Relaxed structures from a DFT study of interstitial F at the ⟨100⟩ edge dislocation in Mo (Im-3m)

They can include metastable forms and reference structures, such as a clean host or a free molecule. Learned potentials proposed many of the starting structures, and made any amorphous part.

The defect in the dipole's cell (FMo588), relaxed in PBEsol with the first 380 atoms held:
589
Lattice="33.1361 0 0 0.0801 30.9729 2.2131 0 0 8.8525" pbc="T T T"
Mo 2.434 0.115 2.214
Mo 5.752 0.269 2.214
Mo 12.323 0.321 2.215
Mo 9.05 0.395 2.215
Mo 30.522 2.029 2.214
Mo 0.67 2.172 2.214
Mo 3.99 2.324 2.214
Mo 14.122 2.3 2.215
Mo 7.349 2.524 2.214
Mo 10.694 2.629 2.215
Mo 19.206 4.133 2.215
Mo 28.83 4.128 2.214
Mo 15.973 4.303 2.215
Mo 32.056 4.253 2.214
Mo 2.166 4.386 2.214
Mo 5.458 4.538 2.214
Mo 12.685 4.525 2.216
Mo 8.857 4.796 2.215
Mo 24.039 6.228 2.215
Mo 20.884 6.273 2.215
Mo 27.196 6.273 2.215
Mo 17.724 6.394 2.215
Mo 30.359 6.372 2.214
Mo 0.39 6.494 2.215
Mo 3.573 6.622 2.215
Mo 11.289 6.626 2.218
Mo 14.548 6.554 2.215
Mo 6.757 6.777 2.215
Mo 19.416 8.543 2.215
Mo 22.511 8.459 2.215
Mo 25.614 8.457 2.215
Mo 28.721 8.528 2.214
Mo 31.82 8.642 2.214
Mo 16.344 8.687 2.215
Mo 1.76 8.773 2.214
Mo 13.34 8.846 2.216
Mo 4.787 8.926 2.214
Mo 7.712 9.121 2.216
Mo 10.466 9.086 2.216
Mo 21.018 10.728 2.215
Mo 24.078 10.677 2.214
Mo 27.144 10.715 2.214
Mo 30.202 10.817 2.214
Mo 17.98 10.856 2.215
Mo 0.104 10.951 2.214
Mo 14.979 11.032 2.215
Mo 3.113 11.105 2.214
Mo 12.019 11.245 2.215
Mo 6.087 11.284 2.215
Mo 9.059 11.44 2.216
Mo 22.566 12.93 2.214
Mo 25.606 12.921 2.214
Mo 19.54 13.039 2.215
Mo 28.644 13.005 2.214
Mo 31.664 13.139 2.214
Mo 16.539 13.212 2.215
Mo 1.531 13.295 2.214
Mo 13.554 13.409 2.215
Mo 4.524 13.46 2.214
Mo 7.526 13.598 2.215
Mo 10.556 13.59 2.215
Mo 30.127 15.33 2.214
Mo 33.128 15.487 2.214
Mo 2.993 15.645 2.214
Mo 15.066 15.583 2.214
Mo 6.005 15.781 2.215
Mo 9.036 15.83 2.215
Mo 12.066 15.757 2.214
Mo 31.589 17.68 2.214
Mo 1.456 17.835 2.215
Mo 13.58 17.935 2.214
Mo 4.477 17.969 2.215
Mo 10.555 18.044 2.214
Mo 7.514 18.054 2.215
Mo 2.918 20.157 2.215
Mo 12.102 20.246 2.214
Mo 5.977 20.26 2.215
Mo 9.043 20.297 2.214
Mo 1.3 22.333 2.214
Mo 4.4 22.446 2.214
Mo 7.506 22.517 2.214
Mo 10.61 22.515 2.213
Mo 2.761 24.602 2.214
Mo 5.925 24.702 2.214
Mo 9.081 24.747 2.214
Mo 12.236 24.702 2.214
Mo 1.064 26.721 2.214
Mo 4.29 26.847 2.214
Mo 7.504 26.938 2.214
Mo 10.705 26.945 2.214
Mo 2.599 28.945 2.214
Mo 5.874 29.08 2.214
Mo 12.366 29.101 2.214
Mo 9.124 29.161 2.214
Mo 0.778 0.038 4.427
Mo 4.091 0.192 4.427
Mo 13.983 0.196 4.428
Mo 7.407 0.346 4.428
Mo 10.68 0.395 4.428
Mo 32.161 2.1 4.427
Mo 2.322 2.247 4.427
Mo 15.801 2.174 4.428
Mo 5.661 2.414 4.427
Mo 12.339 2.514 4.428
Mo 9 2.595 4.428
Mo 27.222 4.077 4.428
Mo 17.583 4.215 4.428
Mo 30.44 4.188 4.428
Mo 0.538 4.319 4.428
Mo 14.342 4.405 4.428
Mo 3.791 4.456 4.427
Mo 7.144 4.661 4.428
Mo 10.455 4.899 4.429
Mo 22.459 6.238 4.428
Mo 25.615 6.241 4.428
Mo 19.301 6.326 4.428
Mo 28.774 6.317 4.427
Mo 31.938 6.432 4.428
Mo 16.128 6.475 4.428
Mo 1.97 6.557 4.427
Mo 12.932 6.615 4.43
Mo 5.148 6.69 4.428
Mo 8.415 6.878 4.427
Mo 24.06 8.447 4.428
Mo 20.96 8.493 4.428
Mo 27.167 8.486 4.428
Mo 17.872 8.609 4.428
Mo 30.271 8.582 4.427
Mo 0.225 8.705 4.427
Mo 3.281 8.844 4.428
Mo 14.824 8.769 4.429
Mo 11.86 8.926 4.429
Mo 6.259 9.002 4.428
Mo 9.098 9.301 4.43
Mo 22.546 10.692 4.428
Mo 25.611 10.685 4.427
Mo 19.496 10.786 4.428
Mo 28.675 10.76 4.427
Mo 16.474 10.94 4.428
Mo 31.725 10.88 4.427
Mo 1.613 11.026 4.427
Mo 13.495 11.123 4.428
Mo 4.602 11.191 4.428
Mo 7.555 11.398 4.428
Mo 10.557 11.389 4.429
Mo 24.086 12.912 4.427
Mo 21.05 12.973 4.428
Mo 27.127 12.953 4.427
Mo 18.036 13.118 4.428
Mo 30.156 13.068 4.427
Mo 0.031 13.216 4.427
Mo 15.046 13.31 4.428
Mo 3.028 13.378 4.427
Mo 6.022 13.54 4.428
Mo 12.062 13.508 4.428
Mo 9.043 13.622 4.428
Mo 28.623 15.259 4.427
Mo 31.628 15.407 4.428
Mo 16.56 15.487 4.427
Mo 1.492 15.567 4.427
Mo 4.498 15.715 4.428
Mo 13.567 15.676 4.427
Mo 7.518 15.821 4.428
Mo 10.553 15.811 4.428
Mo 33.089 17.759 4.428
Mo 2.965 17.906 4.428
Mo 5.994 18.022 4.428
Mo 12.071 18.002 4.427
Mo 9.035 18.062 4.428
Mo 1.396 20.094 4.428
Mo 4.446 20.214 4.428
Mo 7.51 20.289 4.427
Mo 10.575 20.283 4.427
Mo 2.85 22.392 4.428
Mo 5.954 22.488 4.427
Mo 9.06 22.527 4.427
Mo 12.161 22.481 4.427
Mo 1.182 24.542 4.427
Mo 4.346 24.657 4.427
Mo 7.506 24.734 4.427
Mo 10.661 24.736 4.427
Mo 2.68 26.786 4.427
Mo 5.898 26.898 4.427
Mo 12.31 26.905 4.427
Mo 9.107 26.956 4.427
Mo 0.96 28.874 4.427
Mo 4.24 29.016 4.427
Mo 7.503 29.132 4.427
Mo 10.745 29.151 4.428
Mo 32.342 30.936 4.427
Mo 2.434 0.115 6.641
Mo 5.753 0.269 6.64
Mo 12.323 0.321 6.641
Mo 9.05 0.395 6.641
Mo 30.522 2.029 6.641
Mo 0.67 2.172 6.641
Mo 3.99 2.324 6.64
Mo 14.122 2.3 6.641
Mo 7.349 2.524 6.641
Mo 10.694 2.629 6.641
Mo 19.206 4.133 6.641
Mo 28.83 4.128 6.641
Mo 15.973 4.303 6.641
Mo 32.056 4.253 6.641
Mo 2.166 4.386 6.641
Mo 5.458 4.538 6.64
Mo 12.685 4.525 6.642
Mo 8.857 4.797 6.641
Mo 24.039 6.228 6.641
Mo 20.884 6.273 6.641
Mo 27.196 6.273 6.641
Mo 17.724 6.394 6.641
Mo 30.359 6.372 6.64
Mo 0.39 6.494 6.641
Mo 3.573 6.622 6.641
Mo 11.289 6.626 6.643
Mo 14.548 6.554 6.642
Mo 6.757 6.777 6.641
Mo 19.416 8.543 6.641
Mo 22.511 8.459 6.641
Mo 25.614 8.457 6.641
Mo 28.721 8.528 6.641
Mo 31.82 8.642 6.64
Mo 16.344 8.687 6.642
Mo 1.76 8.773 6.64
Mo 13.34 8.846 6.643
Mo 4.787 8.926 6.641
Mo 7.712 9.121 6.642
Mo 10.466 9.086 6.643
Mo 21.018 10.728 6.641
Mo 24.078 10.677 6.641
Mo 27.144 10.715 6.64
Mo 30.202 10.817 6.64
Mo 17.98 10.856 6.641
Mo 0.104 10.951 6.64
Mo 14.979 11.032 6.641
Mo 3.113 11.105 6.64
Mo 12.019 11.245 6.641
Mo 6.087 11.284 6.641
Mo 9.059 11.44 6.642
Mo 22.566 12.93 6.641
Mo 25.606 12.921 6.64
Mo 19.54 13.039 6.641
Mo 28.644 13.005 6.64
Mo 31.664 13.139 6.64
Mo 16.539 13.212 6.641
Mo 1.531 13.295 6.64
Mo 13.554 13.409 6.641
Mo 4.524 13.46 6.64
Mo 7.526 13.598 6.641
Mo 10.556 13.59 6.641
Mo 30.127 15.33 6.64
Mo 33.128 15.487 6.64
Mo 2.993 15.645 6.641
Mo 15.066 15.583 6.64
Mo 6.005 15.781 6.641
Mo 9.036 15.83 6.641
Mo 12.066 15.757 6.641
Mo 31.589 17.68 6.641
Mo 1.456 17.835 6.641
Mo 13.58 17.935 6.64
Mo 4.477 17.969 6.641
Mo 10.555 18.044 6.64
Mo 7.514 18.054 6.641
Mo 2.918 20.157 6.641
Mo 12.102 20.246 6.64
Mo 5.977 20.26 6.641
Mo 9.043 20.297 6.64
Mo 1.3 22.333 6.641
Mo 4.4 22.446 6.641
Mo 7.506 22.517 6.64
Mo 10.61 22.515 6.64
Mo 2.761 24.602 6.641
Mo 5.925 24.702 6.64
Mo 9.081 24.747 6.64
Mo 12.236 24.702 6.64
Mo 1.064 26.721 6.64
Mo 4.29 26.847 6.64
Mo 7.504 26.938 6.64
Mo 10.705 26.945 6.64
Mo 2.599 28.945 6.64
Mo 5.874 29.08 6.64
Mo 12.366 29.101 6.641
Mo 9.124 29.161 6.64
Mo 0.778 0.038 8.854
Mo 4.091 0.192 8.854
Mo 13.983 0.196 8.854
Mo 7.407 0.346 8.854
Mo 10.68 0.395 8.855
Mo 32.161 2.1 8.854
Mo 2.322 2.247 8.854
Mo 15.801 2.174 8.855
Mo 5.661 2.414 8.854
Mo 12.339 2.514 8.855
Mo 9 2.595 8.855
Mo 27.222 4.077 8.854
Mo 17.583 4.215 8.854
Mo 30.44 4.188 8.854
Mo 0.538 4.319 8.854
Mo 14.341 4.405 8.855
Mo 3.791 4.456 8.854
Mo 7.144 4.661 8.855
Mo 10.456 4.897 8.856
Mo 22.459 6.238 8.855
Mo 25.615 6.241 8.855
Mo 19.301 6.326 8.855
Mo 28.774 6.317 8.854
Mo 31.938 6.432 8.855
Mo 16.128 6.475 8.855
Mo 1.97 6.557 8.854
Mo 12.932 6.615 8.857
Mo 5.148 6.69 8.855
Mo 8.415 6.878 8.854
Mo 24.06 8.447 8.855
Mo 20.96 8.493 8.855
Mo 27.167 8.486 8.854
Mo 17.872 8.609 8.855
Mo 30.271 8.582 8.854
Mo 0.225 8.705 8.854
Mo 3.281 8.844 8.854
Mo 14.824 8.769 8.856
Mo 11.86 8.926 8.856
Mo 6.259 9.002 8.855
Mo 9.098 9.301 8.856
Mo 22.546 10.692 8.854
Mo 25.611 10.685 8.854
Mo 19.496 10.786 8.855
Mo 28.675 10.76 8.854
Mo 16.474 10.94 8.855
Mo 31.725 10.88 8.854
Mo 1.613 11.026 8.854
Mo 13.495 11.123 8.855
Mo 4.602 11.192 8.854
Mo 7.555 11.398 8.854
Mo 10.557 11.389 8.855
Mo 24.086 12.912 8.854
Mo 21.05 12.973 8.854
Mo 27.127 12.953 8.854
Mo 18.036 13.118 8.855
Mo 30.156 13.068 8.854
Mo 0.031 13.216 8.854
Mo 15.046 13.31 8.855
Mo 3.028 13.378 8.854
Mo 6.022 13.54 8.855
Mo 12.062 13.508 8.855
Mo 9.043 13.622 8.855
Mo 28.623 15.259 8.854
Mo 31.628 15.407 8.854
Mo 16.56 15.487 8.854
Mo 1.492 15.567 8.854
Mo 4.498 15.715 8.855
Mo 13.567 15.676 8.854
Mo 7.518 15.821 8.855
Mo 10.553 15.811 8.854
Mo 33.089 17.759 8.855
Mo 2.965 17.906 8.854
Mo 5.994 18.022 8.855
Mo 12.071 18.002 8.854
Mo 9.035 18.062 8.854
Mo 1.396 20.094 8.855
Mo 4.446 20.214 8.854
Mo 7.51 20.289 8.854
Mo 10.575 20.283 8.854
Mo 2.85 22.392 8.854
Mo 5.954 22.488 8.854
Mo 9.06 22.527 8.854
Mo 12.161 22.481 8.854
Mo 1.182 24.542 8.854
Mo 4.346 24.657 8.854
Mo 7.506 24.734 8.854
Mo 10.661 24.736 8.853
Mo 2.68 26.786 8.854
Mo 5.898 26.898 8.854
Mo 12.31 26.905 8.854
Mo 9.107 26.956 8.854
Mo 0.96 28.874 8.854
Mo 4.24 29.016 8.854
Mo 7.503 29.132 8.854
Mo 10.745 29.151 8.854
Mo 32.342 30.936 8.854
Mo 15.673 0.065 2.214
Mo 23.999 1.816 2.216
Mo 20.754 1.886 2.214
Mo 27.246 1.894 2.213
Mo 17.469 2.067 2.214
Mo 22.418 4.032 2.215
Mo 25.619 4.036 2.215
Mo 24.087 15.144 2.213
Mo 21.057 15.215 2.214
Mo 27.115 15.195 2.214
Mo 18.054 15.384 2.214
Mo 22.568 17.38 2.213
Mo 25.594 17.382 2.213
Mo 28.595 17.513 2.217
Mo 19.566 17.553 2.212
Mo 16.579 17.756 2.213
Mo 24.063 19.543 2.213
Mo 21.096 19.706 2.209
Mo 27.037 19.692 2.214
Mo 18.132 19.925 2.212
Mo 30.01 19.866 2.216
Mo 33.019 20.02 2.216
Mo 15.133 20.112 2.212
Mo 22.647 21.866 2.209
Mo 25.419 21.853 2.225
Mo 28.349 22.042 2.221
Mo 19.761 22.099 2.209
Mo 31.369 22.196 2.217
Mo 16.759 22.277 2.21
Mo 13.698 22.429 2.213
Mo 26.406 24.199 2.246
Mo 29.574 24.346 2.222
Mo 18.545 24.409 2.213
Mo 32.738 24.479 2.217
Mo 15.385 24.579 2.213
Mo 24.173 26.169 2.213
Mo 20.46 26.436 2.217
Mo 27.707 26.443 2.222
Mo 30.972 26.591 2.219
Mo 17.154 26.671 2.212
Mo 13.916 26.842 2.212
Mo 22.418 28.407 2.238
Mo 25.747 28.432 2.216
Mo 19.007 28.68 2.215
Mo 29.148 28.658 2.219
Mo 32.456 28.805 2.216
Mo 15.653 28.912 2.213
Mo 24.073 30.586 2.207
Mo 20.792 30.678 2.215
Mo 27.362 30.699 2.216
Mo 17.439 30.916 2.213
Mo 30.688 30.863 2.215
Mo 21.793 24.27 2.256
Mo 22.378 1.833 4.429
Mo 25.618 1.84 4.429
Mo 19.114 1.97 4.424
Mo 28.88 1.959 4.428
Mo 24.016 4.02 4.427
Mo 20.812 4.073 4.428
Mo 22.57 15.162 4.427
Mo 25.604 15.156 4.426
Mo 19.554 15.292 4.426
Mo 24.08 17.354 4.426
Mo 27.098 17.437 4.428
Mo 21.06 17.457 4.426
Mo 30.093 17.595 4.429
Mo 18.073 17.652 4.424
Mo 15.082 17.852 4.427
Mo 22.567 19.578 4.421
Mo 25.563 19.587 4.431
Mo 19.616 19.827 4.424
Mo 28.521 19.779 4.429
Mo 31.511 19.945 4.429
Mo 16.638 20.024 4.424
Mo 13.62 20.185 4.426
Mo 24.017 21.705 4.428
Mo 21.234 21.993 4.409
Mo 26.872 21.968 4.43
Mo 29.85 22.123 4.432
Mo 18.273 22.185 4.42
Mo 32.901 22.266 4.428
Mo 15.236 22.36 4.424
Mo 24.729 24.116 4.402
Mo 20.149 24.322 4.401
Mo 28.002 24.282 4.432
Mo 31.165 24.414 4.429
Mo 16.975 24.493 4.42
Mo 13.814 24.649 4.424
Mo 22.541 26.166 4.403
Mo 25.994 26.321 4.432
Mo 29.342 26.523 4.43
Mo 18.779 26.566 4.42
Mo 32.589 26.656 4.428
Mo 15.529 26.762 4.423
Mo 24.092 28.387 4.415
Mo 20.76 28.49 4.426
Mo 27.461 28.563 4.428
Mo 30.805 28.732 4.429
Mo 17.315 28.804 4.424
Mo 14.002 29.015 4.426
Mo 22.438 30.605 4.434
Mo 25.713 30.623 4.43
Mo 19.132 30.789 4.426
Mo 29.029 30.785 4.429
Mo 15.671 0.063 6.64
Mo 24.002 1.819 6.639
Mo 20.756 1.884 6.639
Mo 27.247 1.894 6.644
Mo 17.47 2.065 6.64
Mo 22.418 4.033 6.641
Mo 25.618 4.036 6.641
Mo 24.087 15.145 6.64
Mo 21.057 15.213 6.639
Mo 27.115 15.195 6.64
Mo 18.055 15.385 6.641
Mo 22.567 17.38 6.639
Mo 25.595 17.38 6.642
Mo 19.563 17.55 6.638
Mo 28.596 17.514 6.641
Mo 16.579 17.758 6.639
Mo 24.064 19.54 6.639
Mo 21.089 19.703 6.641
Mo 27.035 19.696 6.643
Mo 18.13 19.925 6.638
Mo 30.01 19.865 6.643
Mo 33.019 20.021 6.642
Mo 15.132 20.113 6.639
Mo 22.618 21.815 6.632
Mo 25.403 21.876 6.633
Mo 28.343 22.041 6.644
Mo 19.75 22.109 6.628
Mo 31.368 22.197 6.642
Mo 16.755 22.279 6.638
Mo 13.697 22.429 6.639
Mo 21.619 24.177 6.576
Mo 26.446 24.183 6.634
Mo 29.579 24.348 6.641
Mo 18.516 24.405 6.631
Mo 32.738 24.479 6.641
Mo 15.38 24.581 6.637
Mo 24.467 26.227 6.584
Mo 20.396 26.425 6.615
Mo 27.717 26.439 6.645
Mo 30.971 26.59 6.641
Mo 17.144 26.669 6.635
Mo 13.914 26.843 6.639
Mo 22.427 28.356 6.628
Mo 25.786 28.449 6.646
Mo 18.999 28.68 6.635
Mo 29.146 28.657 6.644
Mo 32.456 28.805 6.641
Mo 15.651 28.912 6.638
Mo 24.071 30.577 6.646
Mo 20.791 30.673 6.634
Mo 27.378 30.71 6.641
Mo 17.44 30.916 6.638
Mo 30.691 30.862 6.641
F 23.271 24.859 7.798
Mo 24.028 21.704 8.846
Mo 18.275 22.184 8.849
Mo 20.706 28.529 8.845
Mo 22.438 30.596 8.85
Mo 22.379 1.831 8.853
Mo 25.619 1.84 8.853
Mo 19.115 1.969 8.856
Mo 28.88 1.959 8.855
Mo 24.016 4.02 8.855
Mo 20.812 4.073 8.853
Mo 22.57 15.163 8.853
Mo 25.604 15.155 8.854
Mo 19.554 15.292 8.854
Mo 24.08 17.355 8.854
Mo 27.098 17.437 8.854
Mo 21.059 17.456 8.85
Mo 30.092 17.596 8.855
Mo 18.072 17.653 8.854
Mo 15.082 17.852 8.853
Mo 22.567 19.581 8.854
Mo 25.564 19.593 8.851
Mo 19.616 19.83 8.85
Mo 28.522 19.778 8.855
Mo 31.512 19.945 8.855
Mo 16.638 20.024 8.851
Mo 13.62 20.186 8.853
Mo 21.243 22.003 8.857
Mo 26.877 21.977 8.862
Mo 29.853 22.126 8.856
Mo 32.902 22.266 8.855
Mo 15.236 22.362 8.852
Mo 24.935 24.049 8.937
Mo 20.102 24.297 8.863
Mo 28.041 24.273 8.862
Mo 31.173 24.416 8.857
Mo 16.971 24.497 8.852
Mo 13.814 24.648 8.852
Mo 22.053 26.305 8.938
Mo 26.107 26.324 8.877
Mo 29.358 26.52 8.86
Mo 18.782 26.564 8.85
Mo 32.591 26.657 8.855
Mo 15.533 26.761 8.853
Mo 24.069 28.338 8.86
Mo 27.478 28.571 8.86
Mo 30.807 28.733 8.856
Mo 17.322 28.803 8.85
Mo 14.003 29.014 8.853
Mo 25.711 30.615 8.855
Mo 19.115 30.801 8.852
Mo 29.03 30.787 8.857
